Relaxed structures: R-3m RbHoSe2(11-20) on R-3m NaInSe2(10-11)

1 cell of RbHoSe2(11-20) on 2 of NaInSe2(10-11), with [1-100] along [01-1-1]; the film is strained by +1.1% and −3.6% in the plane and +0.3% along its normal. The learned potential PET-MAD placed the film on the substrate, for up to three pairs of terminations. DFT then relaxed up to 6 Å on each side of the interface, with the rest of the substrate held and the rest of the film rigid, and the same atoms of each slab alone.

The interface (9 Ho, 14 In, 14 Na, 9 Rb and 46 Se atoms), relaxed in r2SCAN+rVV10:
92
Lattice="-1.9897 6.9924 0 -7.959 0 0 0 0 56" pbc="T T F"
Na -8.001 3.284 6.705
Se -1.958 5.357 7.043
Se -5.977 5.226 7.111
In -7.928 6.617 8.266
In -3.99 6.564 8.275
Se -7.978 1.504 8.928
Se -3.961 1.447 8.957
Na -5.928 3.595 9.681
Na -2.031 3.622 9.66
Se -7.981 5.628 10.743
Se -3.959 5.618 10.752
In -7.957 0.418 11.537
In -3.983 0.407 11.506
Se -5.969 2.096 12.394
Se -1.99 2.096 12.394
Na -7.959 4.161 13.215
Na -3.98 4.161 13.215
Se -5.969 6.227 14.036
Se -1.99 6.227 14.036
In -5.969 0.948 14.915
In -1.99 0.948 14.915
Se -7.959 2.662 15.794
Se -3.979 2.662 15.794
Na -5.969 4.728 16.614
Na -1.99 4.728 16.614
Se -7.959 6.793 17.435
Se -3.98 6.793 17.435
In -7.959 1.514 18.314
In -3.979 1.514 18.314
Se -5.969 3.228 19.193
Se -1.99 3.228 19.193
Na -7.959 5.294 20.014
Na -3.979 5.294 20.014
Se -7.959 0.367 20.835
Se -3.98 0.367 20.835
In -5.969 2.081 21.714
In -1.99 2.081 21.714
Se -7.959 3.795 22.593
Se -3.98 3.795 22.593
Na -5.969 5.86 23.413
Na -1.99 5.86 23.413
Se -5.969 0.933 24.234
Se -1.99 0.933 24.234
In -7.971 2.615 25.134
In -3.976 2.635 25.091
Se -5.965 4.411 25.882
Se -2.012 4.356 25.923
Na -3.953 6.429 26.889
Na -7.99 6.384 26.989
Se -7.941 1.489 27.693
Se -4.026 1.581 27.72
In -6.039 3.443 28.332
In -1.973 3.327 28.461
Se -8.001 4.742 29.477
Se -3.99 4.83 29.466
Na -3.338 0.314 30.178
Rb -7.279 0.475 31.392
Se -2.22 2.269 31.852
Ho -4.205 4.185 32.31
Se -6.342 5.909 32.28
Rb -8.22 3.999 34.028
Ho -3.193 0.657 34.07
Se -5.343 2.489 34.123
Se -2.987 5.797 34.106
Rb -7.147 0.621 36.185
Se -2.074 2.24 36.211
Se -6.275 6.018 36.215
Ho -4.187 4.133 36.261
Ho -3.178 0.628 38.291
Se -5.309 2.506 38.293
Rb -8.153 4.128 38.291
Se -3.036 5.749 38.291
Rb -7.158 0.632 40.386
Se -2.042 2.253 40.385
Ho -4.173 4.124 40.385
Se -6.304 6.002 40.387
Ho -3.178 0.628 42.48
Se -5.309 2.506 42.481
Rb -8.153 4.128 42.48
Se -3.036 5.749 42.48
Ho -4.172 4.125 44.521
Rb -7.155 0.629 44.551
Se -2.067 2.233 44.62
Se -6.275 6.018 44.622
Se -5.373 2.432 46.647
Se -2.966 5.817 46.643
Rb -8.149 4.123 46.837
Ho -3.174 0.627 46.883
Ho -4.167 4.122 48.401
Se -2.181 2.357 48.933
Se -6.157 5.884 48.926
Rb -7.153 0.626 49.212

The strained slab of R-3m RbHoSe2(11-20) alone (9 Ho, 9 Rb and 18 Se atoms), relaxed in r2SCAN+rVV10:
36
Lattice="-1.9897 6.9924 0 -7.959 0 0 0 0 30.72" pbc="T T F"
Rb -7.173 0.631 6.564
Se -2.217 2.362 6.876
Se -6.162 5.886 6.878
Ho -4.188 4.125 7.411
Ho -3.195 0.628 8.901
Rb -8.169 4.124 8.95
Se -5.38 2.442 9.138
Se -2.998 5.808 9.139
Se -2.1 2.225 11.147
Se -6.281 6.026 11.146
Rb -7.174 0.63 11.213
Ho -4.19 4.126 11.255
Ho -3.197 0.628 13.267
Se -5.328 2.506 13.268
Rb -8.172 4.129 13.267
Se -3.055 5.75 13.267
Rb -7.177 0.632 15.362
Se -2.06 2.253 15.361
Ho -4.192 4.124 15.361
Se -6.323 6.002 15.363
Ho -3.197 0.628 17.456
Se -5.328 2.506 17.457
Rb -8.172 4.129 17.456
Se -3.055 5.75 17.456
Rb -7.174 0.629 19.527
Ho -4.191 4.126 19.497
Se -2.086 2.234 19.596
Se -6.294 6.019 19.598
Se -5.392 2.432 21.622
Se -2.985 5.818 21.619
Rb -8.168 4.123 21.813
Ho -3.193 0.628 21.859
Ho -4.186 4.122 23.377
Se -2.199 2.358 23.909
Se -6.176 5.885 23.902
Rb -7.172 0.626 24.188
